Relaxed point defects in SrCaLaBiO6 (Pc)

Each is one defect in a periodic cell, named by the atoms that it adds and removes. Nearby atoms may have rearranged, and its site needn't be the most stable one. Unless it was free, the lattice is the bulk crystal's, which may come from another functional.

La in place of one O atom (Bi8Ca8La9O47Sr8, charge +4, atomic moments summing to 0.8 μB), loosely relaxed in r2SCAN:
80
Lattice="-11.696 0 0.0186 -5.8469 6.0679 -8.3902 -5.8469 -6.0679 -8.3902" pbc="T T T"
O -13.435 -0.127 -15.416
O -19.149 -0.252 -15.043
Ca -17.256 -1.47 -14.702
Ca -11.717 -1.375 -14.638
Bi -20.272 1.458 -14.612
O -10.236 0.252 -14.277
O -16.163 0.426 -14.093
La -11.34 1.87 -12.892
O -13.639 1.048 -12.837
Sr -20.251 -1.255 -12.551
O -19.714 1.282 -12.622
O -12.261 -1.813 -12.458
La -17.364 1.826 -12.539
O -17.788 -1.626 -12.446
Sr -14.683 -1.211 -12.408
O -10.01 3.315 -11.319
O -15.836 3.377 -10.952
O -9.953 -2.519 -10.924
O -10.997 0.574 -10.868
La -14.073 2.01 -10.842
O -15.766 -2.749 -10.666
O -16.326 0.436 -10.715
Bi -11.688 -1.409 -10.482
Ca -8.845 1.543 -10.525
Bi -17.443 -1.461 -10.417
O -18.677 -3.142 -10.071
O -18.691 2.909 -10.078
O -13.564 -0.419 -9.975
O -7.509 -0.337 -10.043
O -12.726 -3.211 -9.911
Ca -15.254 0.344 -8.625
Sr -17.574 -4.751 -8.508
La -8.639 -1.844 -8.479
O -10.934 -1.176 -8.511
La -8.437 4.302 -8.453
O -17.049 4.83 -8.516
O -10.673 4.894 -8.507
La -14.356 -2.335 -8.417
O -16.777 -1.296 -8.425
Sr -6.348 1.291 -8.432
O -14.251 2.327 -8.436
Sr -11.652 -4.876 -8.331
O -15.002 -4.62 -8.288
O -9.294 -4.166 -8.328
O -9.152 1.896 -8.271
Sr -11.571 1.228 -8.19
La -14.738 4.72 -8.168
O -13.621 -0.193 -6.957
O -7.701 -0.25 -6.849
O -12.833 -3.368 -6.746
O -6.968 -3.307 -6.725
O -7.002 2.761 -6.613
O -4.562 0.742 -6.426
Bi -8.658 -4.526 -6.342
Ca -11.615 -1.479 -6.334
Ca -5.778 -1.39 -6.32
Bi -14.347 1.733 -6.25
O -12.49 2.609 -6.317
Bi -8.69 1.546 -6.227
O -15.626 -2.842 -5.982
O -15.518 3.439 -5.921
O -10.434 0.431 -5.811
O -9.845 -2.896 -5.723
O -9.765 3.181 -5.55
La -5.617 2.006 -4.435
Sr -14.509 -1.197 -4.276
Sr -8.943 -1.126 -4.312
O -7.813 1.147 -4.328
O -13.93 1.326 -4.272
O -12.148 -1.842 -4.173
La -11.523 1.939 -4.136
O -6.926 -2.42 -3.71
O -4.812 0.227 -3.049
O -10.556 0.26 -2.624
Bi -11.685 -1.461 -2.171
Ca -8.579 1.396 -2.204
Bi -5.693 -1.443 -2.128
Ca -2.972 1.53 -2.149
O -1.739 -0.356 -1.832
O -7.513 -0.469 -1.451

La in place of one Bi atom (Bi7Ca8La9O48Sr8, charge -2), loosely relaxed in r2SCAN:
80
Lattice="-11.696 0 0.0186 -5.8469 6.0679 -8.3902 -5.8469 -6.0679 -8.3902" pbc="T T T"
O -19.347 -0.542 -15.3
O -13.624 -0.329 -15.173
Ca -17.464 -1.499 -14.678
Ca -11.642 -1.482 -14.677
La -20.389 1.47 -14.655
Bi -14.574 1.505 -14.675
O -16.332 0.437 -14.197
O -10.679 0.382 -14.06
O -13.9 1.269 -12.68
Sr -20.47 -1.195 -12.576
Sr -14.61 -1.211 -12.607
La -11.526 1.885 -12.605
O -12.221 -1.85 -12.475
O -18.092 -1.823 -12.45
O -19.433 1.158 -12.477
La -17.332 1.849 -12.513
O -15.833 -2.712 -11.05
O -16.405 0.255 -10.964
O -10.555 0.282 -10.991
O -9.915 -2.694 -10.927
O -15.784 3.373 -10.874
O -9.914 3.404 -10.814
Bi -17.458 -1.517 -10.451
Bi -11.584 -1.495 -10.49
Ca -14.518 1.486 -10.46
Ca -8.644 1.477 -10.474
O -12.719 -3.228 -10.037
O -13.305 -0.383 -9.998
O -18.611 -3.214 -9.917
O -7.468 -0.41 -9.891
O -18.577 2.871 -9.861
O -12.744 2.862 -9.904
O -15.267 -4.07 -8.451
O -16.743 -1.268 -8.467
O -10.867 -1.221 -8.501
O -10.882 4.837 -8.489
O -16.745 4.87 -8.475
Sr -11.717 -4.835 -8.392
Sr -5.852 -4.821 -8.364
La -14.382 -1.919 -8.398
La -8.589 -1.879 -8.369
Sr -11.669 1.209 -8.38
La -14.439 4.179 -8.407
La -8.615 4.18 -8.415
O -9.306 -4.248 -8.292
Sr -5.831 1.18 -8.344
O -15.113 1.801 -8.258
O -9.28 1.815 -8.276
O -12.844 -3.168 -6.974
O -7.687 -0.286 -6.797
O -7.063 -3.356 -6.732
O -13.558 -0.298 -6.745
O -7.011 2.68 -6.706
O -12.782 2.585 -6.616
Ca -11.613 -1.486 -6.282
Ca -5.772 -1.492 -6.252
Bi -8.69 1.502 -6.281
Bi -14.54 1.492 -6.249
O -9.801 -2.811 -5.791
O -10.42 0.415 -5.788
O -4.618 0.437 -5.802
O -9.816 3.22 -5.777
O -15.676 3.208 -5.736
O -4.172 -2.814 -5.493
O -7.982 1.26 -4.3
Sr -8.819 -1.192 -4.182
Sr -2.94 -1.225 -4.175
O -13.845 1.252 -4.25
La -11.538 1.899 -4.239
La -5.688 1.875 -4.19
O -12.221 -1.845 -4.055
O -6.456 -1.772 -4.039
O -10.616 0.271 -2.669
O -4.749 0.292 -2.628
Bi -11.62 -1.492 -2.062
Bi -5.778 -1.486 -2.077
Ca -8.726 1.505 -2.107
Ca -2.84 1.488 -2.087
O -7.501 -0.373 -1.591
O -1.656 -0.396 -1.576

La in place of one Bi atom (Bi7Ca8La9O48Sr8, charge -1, atomic moments summing to 0.9 μB), loosely relaxed in r2SCAN:
80
Lattice="-11.696 0 0.0186 -5.8469 6.0679 -8.3902 -5.8469 -6.0679 -8.3902" pbc="T T T"
O -19.434 -0.586 -15.174
O -13.585 -0.304 -15.195
Ca -17.461 -1.503 -14.672
Ca -11.634 -1.495 -14.691
La -20.362 1.477 -14.699
Bi -14.571 1.503 -14.67
O -16.321 0.424 -14.188
O -10.59 0.363 -14.045
O -13.876 1.261 -12.68
Sr -20.451 -1.207 -12.605
Sr -14.61 -1.213 -12.588
La -11.533 1.89 -12.581
O -12.205 -1.824 -12.492
O -19.457 1.157 -12.522
La -17.319 1.846 -12.494
O -18.059 -1.834 -12.448
O -15.798 -2.683 -10.966
O -16.403 0.262 -10.951
O -10.569 0.298 -10.979
O -9.918 -2.694 -10.93
O -15.783 3.378 -10.875
O -9.918 3.412 -10.812
Bi -17.461 -1.509 -10.45
Bi -11.582 -1.491 -10.501
Ca -14.512 1.496 -10.466
Ca -8.65 1.484 -10.485
O -12.729 -3.217 -10.046
O -13.308 -0.38 -10.018
O -18.616 -3.202 -9.915
O -7.471 -0.397 -9.91
O -18.578 2.871 -9.883
O -12.745 2.864 -9.899
Sr -11.659 -4.817 -8.454
La -14.438 -1.849 -8.467
O -16.769 -1.255 -8.455
O -10.887 -1.256 -8.497
O -10.891 4.849 -8.472
O -16.747 4.868 -8.479
Sr -5.88 -4.823 -8.379
O -15.27 -4.069 -8.43
La -8.586 -1.868 -8.388
Sr -11.67 1.203 -8.376
Sr -5.835 1.197 -8.357
La -14.457 4.151 -8.395
La -8.613 4.187 -8.417
O -9.281 -4.234 -8.293
O -15.118 1.785 -8.265
O -9.273 1.822 -8.277
O -12.87 -3.183 -6.983
O -13.556 -0.308 -6.787
O -7.705 -0.298 -6.786
O -7.057 -3.358 -6.709
O -7.008 2.677 -6.699
O -12.799 2.593 -6.631
Ca -11.616 -1.471 -6.269
Ca -5.783 -1.485 -6.254
Bi -14.541 1.476 -6.256
Bi -8.692 1.503 -6.28
O -9.842 -2.847 -5.75
O -10.434 0.42 -5.799
O -4.601 0.412 -5.777
O -9.818 3.215 -5.757
O -15.689 3.186 -5.75
O -4.146 -2.831 -5.526
O -13.83 1.236 -4.263
O -7.984 1.251 -4.297
Sr -8.806 -1.204 -4.189
Sr -2.944 -1.215 -4.152
La -11.533 1.891 -4.234
La -5.689 1.883 -4.201
O -12.228 -1.851 -4.065
O -6.429 -1.785 -4.034
O -10.618 0.277 -2.665
O -4.773 0.313 -2.595
Bi -11.621 -1.489 -2.07
Bi -5.785 -1.483 -2.06
Ca -8.718 1.498 -2.109
Ca -2.835 1.497 -2.102
O -1.663 -0.399 -1.593
O -7.508 -0.375 -1.547

Bi in place of one O atom (Bi9Ca8La8O47Sr8, charge +1), loosely relaxed in r2SCAN:
80
Lattice="-11.696 0 0.0186 -5.8469 6.0679 -8.3902 -5.8469 -6.0679 -8.3902" pbc="T T T"
O -19.058 -0.131 -15.225
O -13.434 -0.216 -15.086
Ca -17.339 -1.493 -14.698
Bi -20.249 1.495 -14.691
Ca -11.658 -1.435 -14.49
O -10.16 0.231 -14.216
O -16.131 0.488 -14.205
La -11.197 1.844 -12.803
O -19.763 1.329 -12.661
La -17.374 1.877 -12.727
Sr -14.632 -1.144 -12.553
O -13.58 1.264 -12.644
O -18.092 -1.901 -12.488
O -12.266 -1.819 -12.376
Sr -8.726 -1.199 -12.432
O -16.598 0.133 -11.334
O -15.622 2.721 -11.312
O -9.98 3.331 -11.183
O -10.677 0.347 -10.973
Bi -13.624 2.84 -10.959
O -9.928 -2.645 -10.807
O -15.668 -2.591 -10.676
Bi -17.492 -1.527 -10.488
Bi -17.356 4.524 -10.486
Bi -11.638 -1.483 -10.432
Ca -8.692 1.539 -10.445
O -7.527 -0.412 -9.991
O -12.727 -3.251 -9.887
O -18.609 -3.178 -9.923
O -13.365 -0.4 -9.894
O -6.957 2.808 -9.88
Ca -15.231 0.719 -9.796
O -16.605 -0.926 -8.576
Sr -17.561 -4.882 -8.489
O -10.896 -1.226 -8.481
La -14.441 -2.088 -8.393
La -8.609 -1.875 -8.402
La -8.28 4.291 -8.38
O -10.512 4.997 -8.36
Sr -11.394 -4.695 -8.263
O -15.081 -4.491 -8.284
O -9.026 -4.244 -8.299
Sr -11.639 1.167 -8.297
Sr -6.116 1.286 -8.221
O -9.279 1.935 -8.239
O -15.395 2.131 -8.17
O -17.005 4.868 -8.223
La -14.793 4.507 -7.953
O -13.608 -0.204 -6.947
O -12.943 2.79 -6.9
O -12.821 -3.317 -6.785
O -7.721 -0.233 -6.803
O -6.81 -3.394 -6.74
O -7.029 2.76 -6.542
Ca -11.664 -1.438 -6.355
Bi -14.587 1.568 -6.286
Bi -8.534 -4.485 -6.249
Ca -5.802 -1.428 -6.249
Bi -8.73 1.578 -6.241
O -9.751 -2.769 -5.991
O -15.604 -2.824 -5.928
O -10.508 0.474 -5.907
O -4.63 0.465 -5.774
O -9.839 3.204 -5.571
O -3.954 3.287 -5.632
Sr -9.098 -1.032 -4.353
O -12.123 -1.889 -4.253
O -13.852 1.24 -4.344
O -7.954 1.191 -4.285
Sr -14.437 -1.24 -4.21
La -11.565 1.879 -4.189
La -5.683 1.941 -4.197
O -6.796 -2.129 -4.105
O -10.649 0.584 -2.661
O -4.794 0.456 -2.583
Ca -8.667 1.378 -2.106
Ca -2.798 1.494 -2.138
Bi -5.516 -1.365 -1.905
O -8.271 -1.167 -1.796
O -1.684 -0.434 -1.76

Bi in place of one O atom (Bi9Ca8La8O47Sr8, charge +3), loosely relaxed in r2SCAN:
80
Lattice="-11.696 0 0.0186 -5.8469 6.0679 -8.3902 -5.8469 -6.0679 -8.3902" pbc="T T T"
O -19.036 -0.086 -15.145
O -13.382 -0.191 -15.021
Ca -17.316 -1.471 -14.708
Ca -11.614 -1.49 -14.566
Bi -20.28 1.506 -14.619
O -10.187 0.213 -14.248
O -16.154 0.475 -14.151
La -11.354 1.806 -12.767
O -19.703 1.299 -12.63
O -13.839 1.375 -12.566
La -17.351 1.804 -12.608
O -17.97 -1.787 -12.47
O -12.173 -1.828 -12.44
Sr -8.677 -1.194 -12.415
Sr -14.588 -1.122 -12.449
O -15.859 3.271 -11.314
O -10.057 3.252 -11.202
O -16.435 0.258 -11.024
O -10.698 0.345 -10.927
O -9.856 -2.641 -10.768
Bi -13.879 2.883 -10.846
O -15.748 -2.769 -10.717
Bi -11.602 -1.54 -10.462
Ca -8.707 1.56 -10.481
Bi -17.448 -1.499 -10.442
O -13.426 -0.631 -10.103
O -12.664 -3.392 -9.959
O -18.592 -3.174 -9.955
O -7.491 -0.383 -9.976
O -18.535 2.84 -10.044
Ca -15.04 0.514 -9.315
La -14.388 -2.274 -8.484
O -10.957 -1.258 -8.475
O -16.604 -1.077 -8.491
O -17.052 4.852 -8.511
Sr -5.891 -4.812 -8.43
La -8.638 -1.891 -8.426
O -10.498 5.05 -8.364
O -15.071 -4.579 -8.267
O -8.973 -4.302 -8.315
Sr -11.538 1.208 -8.328
Sr -6.121 1.284 -8.328
O -9.178 1.988 -8.277
La -8.344 4.358 -8.301
Sr -11.386 -4.663 -8.167
O -15.447 2.278 -8.156
La -14.745 4.591 -7.89
O -13.672 -0.088 -7.253
O -12.925 2.853 -6.96
O -12.899 -3.257 -6.764
O -7.73 -0.241 -6.803
O -6.86 -3.373 -6.648
O -6.974 2.734 -6.591
Ca -11.752 -1.374 -6.335
Ca -5.755 -1.421 -6.307
Bi -14.545 1.623 -6.297
Bi -8.696 1.598 -6.265
Bi -8.588 -4.482 -6.237
O -9.861 -2.789 -6.068
O -15.677 -2.879 -5.868
O -10.525 0.535 -5.947
O -4.564 0.471 -5.806
O -9.779 3.246 -5.611
O -3.904 3.3 -5.588
Sr -9.023 -1.055 -4.536
O -13.681 1.223 -4.417
O -7.994 1.203 -4.291
O -12.196 -1.839 -4.167
Sr -14.603 -1.208 -4.199
La -5.695 1.91 -4.228
La -11.449 1.96 -4.164
O -6.868 -2.189 -3.949
O -4.669 0.299 -2.802
O -10.644 0.266 -2.705
Bi -11.661 -1.485 -2.172
Ca -2.789 1.503 -2.192
Ca -8.634 1.209 -2.091
Bi -5.544 -1.385 -1.932
O -1.735 -0.444 -1.783
O -8.181 -1.094 -1.661

Bi in place of one O atom (Bi9Ca8La8O47Sr8, charge +5), loosely relaxed in r2SCAN:
80
Lattice="-11.696 0 0.0186 -5.8469 6.0679 -8.3902 -5.8469 -6.0679 -8.3902" pbc="T T T"
O -19.421 -0.383 -15.253
O -13.527 -0.284 -15.301
Bi -14.547 1.418 -14.684
Ca -11.682 -1.458 -14.634
Bi -20.387 1.37 -14.64
O -16.272 0.319 -14.24
O -10.386 0.338 -13.927
Sr -20.27 -1.549 -12.825
O -19.443 0.928 -12.719
O -13.982 1.181 -12.662
La -11.707 1.914 -12.687
Sr -14.757 -1.335 -12.58
La -17.122 1.683 -12.564
O -17.879 -1.874 -12.382
O -12.319 -1.739 -12.41
Ca -19.959 2.878 -11.969
O -10.031 -2.708 -11.085
O -16.398 0.187 -10.925
O -15.895 3.269 -10.914
O -10.099 3.115 -10.826
O -15.713 -2.728 -10.714
Bi -17.538 4.502 -10.481
Ca -8.762 -4.529 -10.421
Bi -11.695 -1.681 -10.45
Bi -17.4 -1.566 -10.363
Ca -14.505 1.403 -10.435
Bi -11.652 4.523 -10.443
Bi -9.062 0.833 -10.089
O -7.112 2.709 -10.02
O -12.817 2.838 -9.928
O -6.972 -3.158 -9.838
O -13.139 -0.366 -9.782
O -12.759 -3.251 -9.718
O -7.409 -0.369 -9.65
O -10.404 -0.712 -9.025
La -14.543 4.176 -8.457
O -16.937 4.69 -8.478
O -10.864 4.746 -8.496
Sr -5.892 -4.916 -8.431
O -16.753 -1.274 -8.382
La -8.585 4.14 -8.425
Sr -11.722 -4.984 -8.284
O -9.317 -4.217 -8.262
La -14.485 -1.927 -8.283
Sr -5.825 1.276 -8.344
O -15.101 1.766 -8.31
O -15.244 -4.274 -8.167
Sr -11.866 1.316 -8.169
O -9.338 1.751 -8.244
La -8.448 -1.991 -8.125
O -12.922 -3.408 -6.69
O -13.542 -0.25 -6.671
O -7.119 2.68 -6.654
O -13.021 2.84 -6.654
O -6.926 -3.478 -6.561
O -7.672 -0.327 -6.632
Bi -14.617 1.559 -6.313
Ca -11.613 4.535 -6.306
Ca -11.67 -1.563 -6.175
Ca -5.706 -1.507 -6.233
Bi -8.721 1.44 -6.165
O -4.163 3.171 -5.88
O -9.786 -2.875 -5.81
O -10.472 0.334 -5.788
O -4.617 0.418 -5.796
O -9.938 3.089 -5.752
O -3.857 -2.925 -5.477
O -13.928 1.543 -4.269
La -5.75 1.847 -4.262
Sr -3.09 -0.705 -4.237
O -8.05 1.27 -4.182
La -11.534 1.813 -4.162
O -12.343 -1.916 -4.079
O -6.352 -1.852 -4.073
Sr -8.763 -1.258 -4.124
O -4.793 0.251 -2.651
O -10.674 0.227 -2.549
Ca -8.721 1.424 -1.988
O -1.81 -0.517 -1.791
O -7.525 -0.451 -1.573

Bi in place of one O atom (Bi9Ca8La8O47Sr8, charge -1), loosely relaxed in r2SCAN:
80
Lattice="-11.696 0 0.0186 -5.8469 6.0679 -8.3902 -5.8469 -6.0679 -8.3902" pbc="T T T"
O -19.231 -0.289 -15.797
O -13.528 -0.261 -15.155
Ca -17.485 -1.429 -14.724
Ca -11.593 -1.398 -14.562
Bi -14.559 1.531 -14.634
Bi -20.585 1.474 -14.419
O -16.317 0.46 -14.094
O -10.502 0.199 -13.504
O -13.849 1.281 -12.666
Sr -14.804 -0.982 -12.614
O -19.583 1.169 -12.592
O -17.89 -1.868 -12.482
O -12.55 -2.095 -12.367
Sr -8.706 -1.265 -12.423
La -17.351 1.954 -12.443
La -11.543 1.917 -12.27
O -10.035 -2.75 -11.01
O -15.798 3.126 -11.017
O -16.534 0.311 -10.908
O -10.603 0.176 -10.688
O -9.948 3.349 -10.749
O -15.545 -2.305 -10.604
Bi -11.697 -1.62 -10.459
Ca -14.543 1.395 -10.467
Bi -17.457 -1.522 -10.431
Ca -8.686 1.48 -10.44
O -18.718 -3.176 -10.091
O -7.531 -0.447 -10.055
O -18.574 2.792 -9.96
O -13.334 -0.437 -9.919
O -12.864 -3.335 -9.829
O -12.801 2.685 -9.844
Bi -15 -5.233 -9.051
Sr -6.419 -4.857 -8.49
O -10.975 -1.53 -8.46
La -8.579 4.177 -8.458
La -8.634 -1.864 -8.441
O -16.857 -1.422 -8.395
Sr -11.658 1.09 -8.415
Sr -5.878 1.102 -8.426
La -14.329 3.888 -8.422
O -9.171 -4.261 -8.302
La -14.443 -1.783 -8.327
O -15.186 1.654 -8.281
O -9.337 1.818 -8.223
O -10.593 4.982 -8.229
Sr -11.597 -4.653 -8.137
O -16.315 5.497 -8.136
O -7.643 -0.3 -7.044
O -13.386 -0.205 -6.873
O -7.131 -3.288 -6.781
O -13.12 -3.178 -6.841
O -6.952 2.697 -6.782
O -12.795 2.664 -6.706
Ca -11.643 -1.515 -6.254
Bi -8.599 1.425 -6.321
Bi -14.495 1.453 -6.308
Ca -5.846 -1.529 -6.169
O -4.495 0.296 -5.961
O -9.907 -2.884 -5.802
O -15.58 3.234 -5.84
O -10.326 0.331 -5.729
O -4.16 -2.883 -5.459
O -9.634 2.983 -5.281
O -7.58 0.868 -4.556
La -5.437 1.811 -4.392
O -13.915 1.254 -4.309
La -11.622 1.793 -4.256
Sr -8.756 -1.354 -4.156
O -12.232 -1.745 -4.094
O -6.456 -1.953 -4.035
Sr -2.971 -1.262 -4.047
Ca -8.443 2.272 -3.135
O -4.665 0.325 -2.91
O -10.474 1.016 -2.427
Bi -11.581 -1.502 -2.066
Ca -2.955 1.468 -2.138
Bi -5.796 -1.379 -1.975
O -8.243 -0.538 -1.834
O -1.817 -0.368 -1.59

Bi in place of one O atom (Bi9Ca8La8O47Sr8, charge +2, atomic moments summing to 0.9 μB), loosely relaxed in r2SCAN:
80
Lattice="-11.696 0 0.0186 -5.8469 6.0679 -8.3902 -5.8469 -6.0679 -8.3902" pbc="T T T"
O -19.064 -0.127 -15.223
O -13.414 -0.212 -15.058
Ca -17.343 -1.487 -14.695
Bi -20.257 1.497 -14.68
Ca -11.636 -1.461 -14.521
O -10.181 0.234 -14.255
O -16.144 0.482 -14.205
La -11.246 1.825 -12.801
O -19.74 1.308 -12.663
La -17.362 1.862 -12.713
O -13.688 1.307 -12.599
O -18.093 -1.911 -12.489
Sr -14.615 -1.164 -12.542
O -12.232 -1.803 -12.397
Sr -8.729 -1.205 -12.434
O -16.565 0.132 -11.333
O -15.708 2.902 -11.227
O -9.975 3.311 -11.212
O -10.68 0.35 -10.967
Bi -13.67 2.891 -10.93
O -9.92 -2.648 -10.797
O -15.721 -2.679 -10.726
Bi -17.488 -1.531 -10.491
Ca -8.691 1.539 -10.463
Bi -11.634 -1.489 -10.436
O -7.513 -0.409 -9.987
O -12.726 -3.265 -9.902
O -18.599 -3.186 -9.909
O -13.38 -0.435 -9.916
O -18.594 2.803 -9.929
Ca -15.213 0.719 -9.779
O -16.581 -0.936 -8.592
O -10.905 -1.231 -8.476
Sr -17.555 -4.859 -8.444
La -14.43 -2.098 -8.395
La -8.614 -1.88 -8.409
O -10.505 5.011 -8.358
Sr -11.403 -4.687 -8.251
O -15.073 -4.484 -8.282
O -9.023 -4.253 -8.295
Sr -11.622 1.172 -8.303
O -9.247 1.948 -8.257
La -8.311 4.308 -8.34
O -17.019 4.84 -8.324
Sr -6.109 1.276 -8.227
O -15.394 2.139 -8.163
La -14.753 4.502 -7.947
O -13.609 -0.208 -6.952
O -12.942 2.802 -6.92
O -7.726 -0.237 -6.792
O -6.824 -3.396 -6.705
O -12.824 -3.306 -6.74
O -7.024 2.763 -6.56
Ca -11.666 -1.425 -6.346
Bi -14.575 1.568 -6.286
Bi -8.725 1.584 -6.251
Bi -8.555 -4.486 -6.242
Ca -5.797 -1.43 -6.248
O -9.779 -2.778 -5.98
O -15.627 -2.839 -5.919
O -10.514 0.493 -5.909
O -4.621 0.465 -5.776
O -9.837 3.212 -5.595
O -3.942 3.285 -5.635
Sr -9.072 -1.026 -4.395
O -13.804 1.247 -4.352
O -7.977 1.217 -4.284
O -12.099 -1.837 -4.199
Sr -14.474 -1.227 -4.238
La -11.533 1.894 -4.178
La -5.687 1.937 -4.198
O -6.803 -2.131 -4.083
O -10.644 0.428 -2.648
O -4.768 0.425 -2.627
Bi -11.576 -1.524 -2.104
Ca -8.651 1.338 -2.088
Ca -2.796 1.5 -2.145
Bi -5.495 -1.38 -1.913
O -8.215 -1.112 -1.762
O -1.712 -0.448 -1.758

Bi in place of one O atom (Bi9Ca8La8O47Sr8, charge +4, atomic moments summing to 0.8 μB), loosely relaxed in r2SCAN:
80
Lattice="-11.696 0 0.0186 -5.8469 6.0679 -8.3902 -5.8469 -6.0679 -8.3902" pbc="T T T"
O -19.41 -0.364 -15.28
O -13.506 -0.284 -15.331
Bi -14.524 1.397 -14.675
Ca -11.69 -1.478 -14.649
Bi -20.364 1.39 -14.644
O -16.251 0.312 -14.227
O -10.37 0.335 -13.939
Sr -20.289 -1.534 -12.82
O -19.414 0.93 -12.75
O -13.951 1.151 -12.656
La -11.677 1.905 -12.676
Sr -14.786 -1.338 -12.575
La -17.121 1.707 -12.589
O -12.433 -1.906 -12.529
O -17.902 -1.852 -12.386
Ca -19.959 2.809 -11.853
O -10.032 -2.767 -11.132
O -16.438 0.215 -10.915
O -15.874 3.295 -10.937
O -15.765 -2.746 -10.75
O -10.127 3.077 -10.797
Bi -11.698 -1.557 -10.568
Bi -17.525 4.512 -10.491
Ca -14.548 -4.607 -10.387
Ca -8.754 -4.519 -10.434
Bi -17.424 -1.552 -10.366
Ca -14.531 1.423 -10.433
Bi -11.65 4.515 -10.436
Bi -9.226 0.68 -9.999
O -7.042 2.776 -9.978
O -12.834 2.849 -9.909
O -12.742 -3.175 -9.791
O -6.967 -3.162 -9.842
O -13.274 -0.337 -9.718
O -7.45 -0.366 -9.644
O -10.372 -0.766 -8.786
La -14.542 4.19 -8.454
O -16.905 4.727 -8.489
O -10.873 4.764 -8.491
Sr -17.572 -4.914 -8.418
Sr -11.706 -4.934 -8.353
O -16.757 -1.276 -8.39
Sr -5.843 1.269 -8.361
La -8.585 4.142 -8.439
O -9.289 -4.247 -8.253
La -14.446 -1.902 -8.316
O -15.117 1.789 -8.297
O -15.233 -4.264 -8.172
Sr -11.923 1.297 -8.152
O -9.377 1.777 -8.243
La -8.43 -2.016 -8.086
O -12.892 -3.401 -6.728
O -13.533 -0.247 -6.661
O -7.147 2.684 -6.738
O -7.657 -0.32 -6.623
O -13.024 2.845 -6.64
O -6.894 -3.497 -6.539
Bi -14.622 1.561 -6.3
Ca -11.622 4.553 -6.316
Ca -11.642 -1.552 -6.202
Ca -5.681 -1.507 -6.227
Bi -8.722 1.447 -6.172
O -4.158 3.177 -5.882
O -9.753 -2.879 -5.809
O -10.466 0.343 -5.75
O -4.6 0.406 -5.779
O -9.946 3.097 -5.753
O -3.832 -2.938 -5.432
O -13.905 1.521 -4.273
Sr -3.04 -0.744 -4.237
O -8.061 1.267 -4.19
La -11.523 1.835 -4.151
La -5.744 1.852 -4.22
O -12.354 -1.96 -4.091
O -6.343 -1.862 -4.069
Sr -8.746 -1.232 -4.119
O -10.658 0.237 -2.555
O -4.769 0.224 -2.63
O -1.804 -0.512 -1.815
O -7.525 -0.436 -1.601

Bi in place of one Sr atom (Bi9Ca8La8O48Sr7, charge +3), loosely relaxed in r2SCAN:
80
Lattice="-11.696 0 0.0186 -5.8469 6.0679 -8.3902 -5.8469 -6.0679 -8.3902" pbc="T T T"
O -13.28 -0.107 -15.432
O -19.387 -0.202 -15.312
Ca -17.495 -1.469 -14.65
Ca -11.553 -1.525 -14.653
Bi -20.458 1.476 -14.633
O -16.214 0.376 -14.199
O -10.387 0.326 -14.035
O -19.574 1.217 -12.704
O -13.824 1.251 -12.745
La -17.332 1.831 -12.587
O -12.181 -1.822 -12.472
Sr -14.598 -1.261 -12.543
Sr -8.792 -1.242 -12.519
La -11.507 1.827 -12.507
O -18.08 -1.911 -12.388
O -16.49 0.312 -11.003
O -15.74 -2.655 -10.877
O -10.569 0.282 -10.926
O -9.928 -2.681 -10.801
O -15.759 3.427 -10.791
O -9.848 3.415 -10.8
Bi -11.639 -1.504 -10.468
Ca -14.551 1.492 -10.461
Ca -8.625 1.48 -10.508
Bi -17.415 -1.513 -10.435
O -12.813 -3.212 -9.961
O -7.528 -0.548 -10.013
O -13.374 -0.389 -10.033
O -12.74 2.855 -9.97
O -18.379 -3.471 -9.79
O -6.91 2.991 -9.841
O -11.01 -1.271 -8.452
O -16.729 -1.197 -8.479
O -10.935 4.813 -8.469
O -16.731 5.18 -8.462
Bi -6.026 -4.958 -8.381
Sr -11.682 -4.834 -8.432
La -14.428 -1.832 -8.442
La -8.745 -1.777 -8.375
Sr -11.663 1.236 -8.363
La -8.663 4.128 -8.39
La -14.367 4.189 -8.447
O -9.256 -4.194 -8.277
Sr -5.855 1.219 -8.332
O -9.204 1.764 -8.309
O -15.178 1.903 -8.262
O -15.664 -4.292 -8.239
O -6.812 -3.553 -6.885
O -13.071 -3.334 -6.911
O -13.569 -0.276 -6.836
O -7.693 -0.332 -6.764
O -12.898 2.731 -6.706
O -7.031 2.722 -6.689
Bi -8.69 -4.549 -6.306
Ca -11.681 -1.492 -6.259
Ca -5.741 -1.522 -6.311
Bi -14.562 1.51 -6.27
Bi -8.694 1.491 -6.278
O -10.465 0.416 -5.877
O -9.771 -2.818 -5.794
O -4.601 0.395 -5.805
O -9.811 3.254 -5.843
O -4.009 3.166 -5.666
O -4.034 -2.939 -5.644
O -13.801 1.213 -4.285
O -8.032 1.277 -4.277
La -11.527 1.841 -4.27
Sr -8.724 -1.198 -4.165
Sr -2.986 -1.222 -4.244
La -5.709 1.843 -4.201
O -12.26 -1.885 -4.051
O -6.311 -1.866 -4.098
O -10.582 0.25 -2.74
O -4.721 0.278 -2.615
Bi -11.596 -1.459 -2.107
Bi -5.741 -1.503 -2.091
Ca -8.756 1.475 -2.063
Ca -2.859 1.514 -2.128
O -7.487 -0.389 -1.636
O -1.462 -0.177 -1.385
